Relaxed structures from a DFT study of an O vacancy near the interface of amorphous HfO2 on amorphous Al2O3

They can include metastable forms and reference structures, such as a clean host or a free molecule. Learned potentials proposed many of the starting structures, and made any amorphous part.

A reaction's end (Al52HHf40O157, charge +1), relaxed in r2SCAN:
250
Lattice="11 0 0 0 11 0 0 0 23.3476" pbc="T T T"
Al 3.319 7.159 0.022
O 0.766 4.513 0.154
Hf 0.062 6.551 0.236
Hf 1.201 9.497 0.34
Hf 4.703 2.291 0.441
O 2.43 0.164 0.546
O 9.682 3.079 0.517
O 3.764 5.45 0.536
O 7.124 7.258 0.628
Hf 8.181 1.843 0.81
Hf 4.522 9.988 0.975
O 10.066 8.227 1.145
Hf 8.079 8.938 1.085
O 1.751 7.602 1.176
O 4.43 7.824 1.332
O 8.601 10.979 1.48
O 7.494 4.969 1.574
O 0.995 1.931 1.683
Hf 5.37 5.815 1.84
O 6.324 9.82 1.797
O 4.419 1.148 2.017
O 5.076 3.756 1.958
O 10.208 5.649 2.021
Hf 0.087 3.766 2.147
O 0.892 9.845 2.361
O 7.082 1.767 2.637
O 3.453 9.928 2.668
Hf 2.353 0.711 2.752
O 1.662 4.39 3.051
Hf 2.904 7.987 3.066
Hf 10.678 8.297 3.134
O 8.453 9.016 3.165
Hf 8.444 5.253 3.309
O 3.919 6.273 3.325
Hf 7.39 10.88 3.354
O 9.553 3.474 3.532
O 6.612 6.441 3.495
Hf 5.285 2.626 3.656
O 1.194 7.149 3.703
O 3.47 1.829 4.133
O 9.424 6.943 4.19
O 7.095 3.972 4.345
O 1.26 0.838 4.448
O 8.961 0.54 4.489
O 4.514 4.22 4.613
Hf 2.609 5.155 4.595
Hf 7.46 7.919 4.721
O 6.351 9.738 4.715
Hf 8.382 2.5 5.037
O 3.2 8.488 4.973
O 10.786 9.128 4.97
O 6.436 1.565 5.161
Hf 10.756 0.079 5.464
O 1.897 3.512 5.578
Hf 5.732 5.533 5.641
O 7.755 6.051 5.784
O 5.749 7.564 5.85
O 1.341 6.057 6.047
Hf 4.638 9.268 5.999
O 4.162 0.248 6.066
Hf 2.612 1.618 6.071
Hf 10.531 7.185 6.081
O 10.283 2.059 6.173
O 10.07 5.098 6.167
O 8.574 8.621 6.198
O 3.833 5.813 6.506
O 1.41 0.006 6.839
O 8.12 3.185 6.897
O 4.316 2.8 6.985
Hf 0.652 4.128 7.032
Hf 5.638 1.23 7.162
O 0.914 8.2 7.324
O 9.896 10.604 7.4
O 7.721 0.817 7.472
O 6.297 4.992 7.544
Hf 8.44 5.117 7.49
Hf 2.562 6.943 7.633
Hf 7.911 9.832 7.558
O 5.876 10.101 7.671
O 1.593 2.411 7.847
O 3.707 8.678 7.834
O 9.569 6.975 7.859
Hf 9.422 1.783 8.048
Hf 0.64 9.924 8.345
O 10.078 3.77 8.432
O 1.526 5.329 8.405
O 3.882 0.755 8.642
Hf 4.856 4.03 8.579
O 5.974 2.364 8.901
O 4.154 5.897 9.312
O 10.951 0.796 9.369
O 8.383 9.247 9.369
Hf 4.301 9.902 9.399
Hf 2.255 1.591 9.572
O 8.481 5.531 9.587
O 3.15 3.488 9.695
O 2.116 10.329 9.739
Hf 9.373 7.436 9.843
O 2.225 7.294 9.943
O 10.996 8.637 9.942
O 8.757 2.177 9.961
O 5.809 8.447 10.008
Hf 2.261 5.233 10.286
O 5.863 10.952 10.395
Hf 9.48 3.956 10.508
O 0.611 4.153 10.676
O 5.631 3.997 10.784
Hf 5.617 1.908 10.864
Hf 4.561 7.138 10.877
Hf 7.229 9.628 11.087
O 3.737 1.491 11.235
H 10.361 6.293 11.213
O 3.654 8.956 11.223
Hf 10.2 0.811 11.289
Hf 1.549 8.888 11.358
O 1.284 1.576 11.512
O 8.356 7.889 11.512
O 8.253 0.273 11.767
O 3.208 5.956 12.026
O 6.134 6.501 12.039
O 10.123 2.671 12.067
O 8.252 4.481 12.073
Al 6.504 4.754 12.077
O 0.002 10.129 12.094
Al 0.786 3.28 12.229
Al 2.723 1.29 12.71
O 6.484 2.095 12.69
O 1.092 7.457 12.823
Al 10.673 6.363 12.894
Al 7.445 7.356 13
O 6.793 9.118 13.003
O 0.448 4.813 13.187
O 2.13 10.507 13.173
Al 8.132 1.341 13.33
O 2.178 3.006 13.33
O 8.998 6.411 13.617
Al 2.762 6.615 13.649
O 4.213 0.723 13.672
O 9.832 0.733 13.683
O 6.565 4.602 13.866
Al 0.348 10.683 13.883
Al 8.352 4.552 14.002
O 3.516 8.228 13.992
Al 5.626 1.583 14.198
Al 3.562 10.062 14.25
O 8.649 2.819 14.288
O 7.017 0.495 14.523
O 4.36 5.9 14.492
Al 1.485 4.103 14.712
Al 6.819 9.733 14.679
O 6.719 7.325 14.753
O 0.879 1.217 14.874
Al 10.224 2.112 14.937
Al 4.875 7.574 15.031
Al 5.37 4.641 15.146
O 1.932 5.85 15.072
O 10.837 9.626 15.202
O 5.158 9.528 15.286
O 5.224 2.836 15.392
O 10.833 3.779 15.418
O 8.225 9.18 15.601
O 8.419 5.195 15.801
O 3.036 10.797 15.779
Al 8.207 7.296 15.873
Al 2.197 1.35 16.044
O 2.416 3.205 15.983
O 9.986 7.071 16.195
O 9.643 1.199 16.329
Al 9.313 10.406 16.358
Al 10.242 5.18 16.46
Al 0.06 8.45 16.503
O 4.299 7.372 16.694
Al 2.274 6.266 16.821
O 5.848 4.912 16.888
Al 4.336 10.309 16.994
Al 5.503 2.412 17.158
O 1.627 7.928 17.154
O 5.283 0.742 17.287
Al 7.629 4.67 17.343
O 7.247 2.857 17.361
O 0.728 5.51 17.363
O 7.37 7.17 17.48
Al 8.505 1.652 17.569
O 10.343 9.687 17.63
O 8.007 10.972 17.608
O 2.486 1.558 17.75
Al 2.54 3.396 17.783
Al 5.623 7.632 17.815
O 3.198 5.186 17.9
O 9.582 4.389 17.953
O 5.535 9.353 18.018
O 2.967 10.078 18.206
O 4.411 3.174 18.417
Al 4.907 4.992 18.465
Al 2.127 8.663 18.688
Al 6.881 10.247 18.71
O 1.173 3.549 18.953
Al 0.161 5.051 19.042
O 9.13 2.056 19.137
O 7.613 5.131 19.083
O 5.334 6.598 19.183
Al 10.698 10.379 19.232
Al 2.691 0.513 19.253
Al 8.014 6.974 19.276
O 9.736 6.881 19.51
O 7.654 8.857 19.515
O 0.859 0.638 19.552
Al 8.821 3.845 19.595
O 0.687 8.994 19.674
O 3.069 7.923 19.947
O 1.125 6.26 19.97
O 6.711 0.435 20.094
Al 1.005 2.309 20.201
O 2.758 1.995 20.293
O 5.359 4.446 20.275
Al 3.984 3.216 20.391
O 9.455 10.782 20.391
Al 8.273 1.285 20.539
Al 0.014 7.564 20.457
O 3.789 10.65 20.544
O 10.273 4.231 20.551
Al 2.699 6.315 20.783
O 7.847 3.05 20.876
Al 5.732 6.1 20.99
O 7.282 6.98 21.022
O 2.99 4.537 21.126
Al 3.989 8.896 21.145
Al 7.258 8.721 21.226
Al 5.292 0.317 21.26
O 5.078 2.251 21.424
O 5.673 9.381 21.552
Al 6.39 3.498 21.652
O 4.332 6.974 21.725
O 0.489 2.417 21.915
Al 9.558 10.633 22.138
O 0.085 8.099 22.169
O 8.49 1.016 22.316
Al 10.385 3.871 22.354
O 6.387 5.105 22.425
O 1.949 6.353 22.432
O 8.405 9.312 22.442
O 9.454 5.545 22.724
O 3.124 8.971 22.785
Al 2.517 4.566 22.901
O 0.092 10.962 22.896
O 5.178 0.4 23.041
O 2.835 2.802 23.238
Al 1.356 1.552 23.285
O 6.632 2.729 23.308
Al 7.784 5.74 23.317

A reaction's end (Al52HHf40O157, charge +1), relaxed in r2SCAN:
250
Lattice="11 0 0 0 11 0 0 0 23.3476" pbc="T T T"
Al 3.315 7.161 0.01
O 0.764 4.517 0.15
Hf 0.06 6.555 0.228
Hf 1.197 9.494 0.343
Hf 4.698 2.31 0.445
O 2.425 0.163 0.549
O 9.68 3.083 0.512
O 3.762 5.452 0.526
O 7.133 7.263 0.63
Hf 8.175 1.852 0.814
Hf 4.523 9.99 0.959
O 10.077 8.241 1.146
Hf 8.082 8.944 1.087
O 1.756 7.595 1.16
O 4.429 7.828 1.321
O 8.604 10.99 1.49
O 7.488 4.965 1.559
O 0.993 1.932 1.681
Hf 5.359 5.828 1.844
O 6.326 9.83 1.785
O 4.404 1.178 2.024
O 5.072 3.774 1.968
O 10.206 5.659 2.019
Hf 0.082 3.766 2.142
O 0.917 9.815 2.375
O 7.065 1.771 2.639
O 3.471 9.941 2.659
Hf 2.352 0.714 2.754
O 1.654 4.379 3.058
Hf 2.893 8.005 3.05
Hf 10.674 8.276 3.145
O 8.445 9.013 3.168
Hf 8.433 5.25 3.285
O 3.907 6.287 3.324
Hf 7.392 10.886 3.351
O 9.545 3.473 3.521
O 6.619 6.449 3.487
Hf 5.272 2.638 3.664
O 1.2 7.129 3.689
O 3.458 1.836 4.145
O 9.397 6.931 4.204
O 1.247 0.849 4.446
O 7.098 3.992 4.352
O 8.948 0.564 4.499
O 4.491 4.229 4.628
Hf 2.579 5.187 4.594
Hf 7.434 7.923 4.726
O 6.349 9.749 4.712
O 3.159 8.532 4.952
O 10.755 9.137 4.961
Hf 8.372 2.523 5.053
O 6.422 1.595 5.178
Hf 10.742 0.089 5.464
O 1.886 3.524 5.593
Hf 5.681 5.545 5.678
O 5.701 7.575 5.81
O 7.696 6.085 5.854
O 1.257 6.056 6.043
Hf 4.61 9.279 5.983
O 4.153 0.264 6.059
Hf 2.602 1.633 6.075
Hf 10.439 7.185 6.108
O 10.265 2.084 6.198
O 9.993 5.076 6.167
O 8.562 8.587 6.232
O 3.767 5.875 6.467
O 1.394 0.044 6.849
O 8.078 3.18 6.928
O 4.275 2.797 7.039
Hf 0.599 4.133 6.998
Hf 5.63 1.229 7.167
O 0.849 8.227 7.307
O 9.876 10.613 7.375
O 7.697 0.802 7.502
Hf 8.373 5.113 7.516
O 6.214 4.986 7.574
Hf 2.473 6.965 7.609
Hf 7.908 9.814 7.598
O 5.866 10.079 7.655
O 3.686 8.662 7.807
O 1.553 2.435 7.921
O 9.572 6.909 7.911
Hf 9.386 1.781 8.076
O 1.531 5.291 8.398
Hf 0.603 9.949 8.357
O 10.066 3.761 8.466
O 3.922 0.714 8.62
Hf 4.817 4.001 8.665
O 5.966 2.353 8.92
O 10.867 0.779 9.387
O 4.126 5.891 9.387
O 8.43 9.276 9.399
Hf 4.322 9.851 9.375
Hf 2.354 1.558 9.563
H 0.686 3.51 9.606
O 8.38 5.509 9.607
O 2.128 10.333 9.722
O 3.096 3.52 9.768
O 2.136 7.327 9.848
Hf 9.442 7.342 9.912
O 10.978 8.701 9.938
O 8.666 2.194 9.98
O 5.861 8.42 9.983
Hf 2.238 5.364 10.326
O 5.885 10.905 10.374
O 0.637 3.938 10.483
Hf 9.37 3.982 10.556
O 5.606 3.954 10.821
Hf 5.729 1.853 10.88
Hf 4.668 7.117 10.909
Hf 7.268 9.603 11.081
O 3.824 1.466 11.21
O 3.665 8.896 11.178
Hf 10.179 0.789 11.309
Hf 1.532 8.877 11.329
O 1.345 1.514 11.472
O 8.381 7.869 11.517
O 8.228 0.29 11.786
O 3.26 6.021 12.012
O 10.183 2.674 12.055
O 8.179 4.375 12.105
Al 6.45 4.688 12.149
O 6.189 6.457 12.073
O 0.012 10.133 12.112
Al 0.881 3.166 12.17
Al 10.685 6.292 12.559
Al 2.797 1.23 12.676
O 6.496 2.108 12.741
O 1.127 7.447 12.782
O 0.695 4.81 12.909
Al 7.514 7.316 13.015
O 6.831 9.087 13.006
O 2.155 10.5 13.182
O 2.242 2.916 13.316
Al 8.13 1.335 13.368
O 4.276 0.665 13.638
O 9.048 6.304 13.557
Al 2.719 6.653 13.621
O 9.839 0.738 13.678
O 6.559 4.574 13.928
Al 0.367 10.685 13.889
Al 8.358 4.551 14.029
O 3.538 8.224 13.991
Al 5.637 1.562 14.227
O 8.651 2.811 14.308
Al 3.592 10.046 14.255
O 7.028 0.475 14.55
O 4.359 5.877 14.492
Al 1.541 4.107 14.633
Al 6.834 9.706 14.679
O 6.752 7.312 14.76
O 0.878 1.218 14.881
Al 10.24 2.127 14.918
O 1.927 5.852 15.038
Al 4.888 7.544 15.025
Al 5.348 4.617 15.182
O 10.845 9.64 15.208
O 10.841 3.855 15.255
O 5.177 9.509 15.299
O 5.202 2.797 15.432
O 8.238 9.182 15.62
O 8.424 5.203 15.812
O 3.083 10.833 15.768
Al 8.207 7.311 15.911
Al 2.208 1.364 16.029
O 2.4 3.219 15.962
O 9.979 7.082 16.212
O 9.666 1.224 16.328
Al 10.255 5.198 16.417
Al 9.327 10.423 16.362
Al 0.06 8.454 16.5
O 4.295 7.354 16.685
Al 2.285 6.264 16.791
O 5.856 4.907 16.903
Al 4.345 10.308 17.005
O 1.628 7.922 17.143
Al 5.515 2.389 17.196
Al 7.642 4.668 17.347
O 0.741 5.495 17.33
O 5.324 0.713 17.371
O 7.255 2.855 17.373
O 7.358 7.178 17.496
Al 8.529 1.666 17.573
O 10.353 9.695 17.631
O 8.025 10.988 17.61
O 2.506 1.569 17.734
Al 2.541 3.406 17.765
Al 5.609 7.624 17.818
O 9.603 4.38 17.927
O 3.205 5.18 17.877
O 5.522 9.338 18.028
O 2.955 10.082 18.191
O 4.412 3.171 18.424
Al 4.907 4.987 18.468
Al 2.123 8.662 18.679
Al 6.857 10.28 18.689
O 1.181 3.548 18.941
Al 0.174 5.049 19.014
O 9.145 2.065 19.145
O 7.637 5.14 19.083
Al 2.694 0.52 19.242
O 5.321 6.591 19.184
Al 10.701 10.384 19.234
Al 8.014 6.996 19.278
O 0.863 0.647 19.535
O 9.734 6.904 19.504
O 7.642 8.886 19.509
Al 8.836 3.853 19.595
O 0.693 9.001 19.675
O 1.131 6.269 19.94
O 3.074 7.931 19.937
O 6.713 0.448 20.1
Al 1.005 2.314 20.196
O 2.757 1.996 20.291
O 5.368 4.446 20.271
Al 3.986 3.216 20.386
Al 0.018 7.568 20.449
O 9.464 10.794 20.398
Al 8.278 1.292 20.543
O 10.29 4.243 20.542
O 3.796 10.656 20.529
Al 2.7 6.321 20.768
O 7.862 3.061 20.882
Al 5.731 6.106 20.985
O 7.274 7.001 21.014
O 2.993 4.542 21.113
Al 3.988 8.905 21.139
Al 7.253 8.744 21.219
Al 5.29 0.331 21.261
O 5.081 2.258 21.421
Al 6.395 3.504 21.647
O 5.668 9.395 21.569
O 4.33 6.98 21.718
O 0.485 2.417 21.909
Al 9.556 10.64 22.143
O 0.082 8.099 22.163
O 8.485 1.02 22.323
Al 10.384 3.875 22.347
O 6.389 5.114 22.414
O 1.944 6.353 22.414
O 8.403 9.32 22.442
O 9.452 5.547 22.717
O 3.117 8.976 22.776
Al 2.514 4.57 22.889
O 0.09 10.965 22.904
O 5.165 0.42 23.043
O 2.83 2.807 23.23
Al 1.353 1.552 23.283
O 6.629 2.74 23.308
Al 7.782 5.747 23.309

A reaction's end (Al52HHf40O157, charge +1), relaxed in HSE06:
250
Lattice="11 0 0 0 11 0 0 0 23.3476" pbc="T T T"
Al 3.315 7.163 0.019
O 0.762 4.517 0.155
Hf 0.053 6.553 0.236
Hf 1.194 9.505 0.336
Hf 4.697 2.287 0.432
O 2.415 0.174 0.535
O 9.679 3.071 0.514
O 3.763 5.455 0.529
O 7.135 7.264 0.606
Hf 8.174 1.84 0.798
Hf 4.519 9.99 0.97
O 10.058 8.224 1.144
Hf 8.075 8.94 1.071
O 1.744 7.612 1.165
O 4.422 7.821 1.335
O 8.589 10.981 1.475
O 7.468 4.979 1.568
O 0.999 1.941 1.683
O 6.322 9.819 1.79
Hf 5.349 5.806 1.851
O 4.405 1.139 2.003
O 5.062 3.747 1.958
O 10.188 5.637 2.01
Hf 0.084 3.772 2.148
O 0.87 9.862 2.346
O 7.069 1.759 2.626
O 3.426 9.923 2.642
Hf 2.352 0.715 2.744
O 1.638 4.401 3.075
Hf 2.893 7.985 3.058
Hf 10.66 8.332 3.135
O 8.448 9.018 3.154
Hf 8.437 5.255 3.293
O 3.898 6.264 3.318
Hf 7.397 10.878 3.347
O 9.546 3.483 3.529
O 6.607 6.44 3.499
Hf 5.293 2.625 3.659
O 1.173 7.189 3.699
O 3.48 1.824 4.131
O 9.418 6.947 4.185
O 7.1 3.971 4.34
O 8.964 0.553 4.48
O 1.272 0.837 4.45
O 4.527 4.222 4.616
Hf 2.623 5.141 4.609
Hf 7.464 7.917 4.721
O 6.36 9.737 4.71
Hf 8.384 2.505 5.038
O 3.227 8.502 4.95
O 10.771 9.141 4.975
O 6.445 1.573 5.164
Hf 10.76 0.091 5.465
O 1.907 3.507 5.592
Hf 5.741 5.535 5.651
O 7.759 6.049 5.788
O 5.763 7.566 5.853
O 1.348 6.056 6.045
Hf 4.651 9.267 5.996
O 4.172 0.249 6.081
Hf 2.62 1.613 6.07
Hf 10.536 7.187 6.076
O 10.284 2.056 6.174
O 10.083 5.106 6.184
O 8.57 8.623 6.199
O 3.838 5.829 6.494
O 1.407 0.008 6.837
O 8.138 3.185 6.902
O 4.332 2.798 7.002
Hf 0.663 4.124 7.042
Hf 5.645 1.229 7.175
O 0.916 8.199 7.322
O 9.899 10.609 7.399
O 7.727 0.816 7.485
O 6.304 4.986 7.548
Hf 8.452 5.12 7.492
Hf 2.562 6.947 7.629
Hf 7.919 9.832 7.56
O 5.886 10.099 7.671
O 3.715 8.674 7.827
O 1.603 2.403 7.851
O 9.568 6.982 7.857
Hf 9.43 1.784 8.052
Hf 0.643 9.928 8.346
O 10.09 3.766 8.438
O 1.551 5.322 8.402
Hf 4.875 4.021 8.599
O 3.901 0.751 8.662
O 5.985 2.356 8.92
O 4.174 5.884 9.334
O 10.962 0.781 9.373
O 8.383 9.238 9.371
Hf 4.31 9.893 9.4
Hf 2.267 1.586 9.579
O 8.505 5.529 9.586
O 3.162 3.481 9.701
O 2.125 10.321 9.733
Hf 9.379 7.435 9.842
O 2.236 7.286 9.934
O 0.005 8.633 9.94
O 8.8 2.169 9.972
O 5.811 8.447 10.018
Hf 2.279 5.233 10.285
O 5.863 10.941 10.414
Hf 9.499 3.958 10.516
O 0.626 4.162 10.687
O 5.64 3.982 10.797
Hf 5.61 1.895 10.876
Hf 4.569 7.135 10.889
Hf 7.238 9.621 11.093
O 3.73 1.485 11.248
H 10.366 6.28 11.217
O 3.651 8.947 11.219
Hf 10.21 0.819 11.298
Hf 1.551 8.883 11.354
O 1.288 1.58 11.512
O 8.366 7.885 11.513
O 8.261 0.27 11.768
O 3.213 5.961 12.029
O 6.147 6.493 12.039
O 10.138 2.681 12.073
O 8.257 4.474 12.072
Al 6.515 4.747 12.08
O 0.017 10.132 12.097
Al 0.798 3.282 12.236
Al 2.72 1.287 12.721
O 6.482 2.084 12.696
O 1.093 7.451 12.819
Al 10.682 6.354 12.898
Al 7.458 7.347 13.001
O 6.809 9.106 13.005
O 0.464 4.812 13.195
O 2.132 10.515 13.19
Al 8.13 1.333 13.332
O 2.174 2.994 13.343
O 9.007 6.398 13.616
O 4.214 0.723 13.679
O 9.839 0.739 13.674
Al 2.766 6.613 13.655
O 6.572 4.602 13.866
Al 0.35 10.684 13.888
Al 8.356 4.548 14.001
O 3.516 8.227 13.997
Al 5.63 1.575 14.206
O 8.647 2.814 14.283
Al 3.565 10.065 14.259
O 7.018 0.482 14.519
O 4.367 5.904 14.492
Al 1.478 4.098 14.719
Al 6.822 9.72 14.678
O 6.726 7.329 14.754
O 0.87 1.213 14.888
Al 10.219 2.11 14.934
Al 4.876 7.577 15.034
Al 5.377 4.644 15.144
O 1.937 5.844 15.076
O 10.828 9.629 15.204
O 5.158 9.528 15.28
O 5.227 2.839 15.388
O 10.822 3.78 15.415
O 8.223 9.178 15.61
O 8.416 5.194 15.804
O 3.041 10.804 15.785
Al 8.204 7.298 15.88
Al 2.193 1.351 16.048
O 2.405 3.201 15.989
O 9.98 7.073 16.196
O 9.625 1.198 16.32
Al 9.31 10.408 16.359
Al 10.231 5.178 16.463
Al 0.051 8.453 16.505
O 4.312 7.374 16.694
Al 2.253 6.259 16.823
O 5.844 4.905 16.887
Al 4.336 10.319 16.999
Al 5.499 2.423 17.154
O 1.619 7.925 17.155
O 5.282 0.752 17.284
Al 7.624 4.672 17.346
O 7.242 2.86 17.361
O 0.713 5.508 17.366
O 7.368 7.162 17.484
Al 8.495 1.652 17.564
O 10.346 9.697 17.628
O 8.005 10.972 17.61
O 2.477 1.557 17.752
Al 2.535 3.394 17.786
Al 5.627 7.636 17.816
O 3.187 5.186 17.892
O 9.575 4.39 17.955
O 5.537 9.359 18.012
O 2.964 10.078 18.207
O 4.401 3.181 18.41
Al 4.894 4.997 18.456
Al 2.12 8.665 18.687
Al 6.881 10.247 18.709
O 1.169 3.551 18.956
Al 0.151 5.05 19.047
O 9.12 2.055 19.13
O 7.61 5.129 19.084
O 5.324 6.597 19.177
Al 10.697 10.384 19.231
Al 2.685 0.515 19.253
Al 8.012 6.968 19.278
O 9.732 6.874 19.516
O 7.649 8.854 19.508
O 0.858 0.639 19.558
Al 8.815 3.84 19.592
O 0.676 8.992 19.668
O 1.121 6.259 19.97
O 3.056 7.928 19.952
O 6.705 0.431 20.092
Al 1.006 2.313 20.203
O 2.757 2 20.285
O 5.349 4.448 20.266
Al 3.977 3.224 20.388
O 9.45 10.786 20.383
Al 8.265 1.284 20.529
Al 0.01 7.562 20.455
O 3.782 10.652 20.54
O 10.267 4.22 20.552
Al 2.693 6.32 20.786
O 7.836 3.043 20.864
Al 5.725 6.1 20.98
O 7.27 6.985 21.01
O 2.987 4.543 21.125
Al 3.982 8.899 21.143
Al 7.249 8.723 21.216
Al 5.284 0.315 21.252
O 5.069 2.256 21.422
O 5.666 9.383 21.538
Al 6.385 3.498 21.641
O 4.325 6.976 21.717
O 0.492 2.421 21.915
Al 9.549 10.637 22.127
O 0.078 8.09 22.165
O 8.485 1.018 22.306
Al 10.382 3.871 22.357
O 6.392 5.104 22.404
O 1.945 6.354 22.434
O 8.395 9.32 22.429
O 9.449 5.538 22.724
O 3.127 8.976 22.787
Al 2.514 4.573 22.897
O 0.079 10.956 22.887
O 5.167 0.4 23.03
O 2.833 2.812 23.235
Al 1.355 1.569 23.288
O 6.624 2.728 23.3
Al 7.777 5.738 23.312
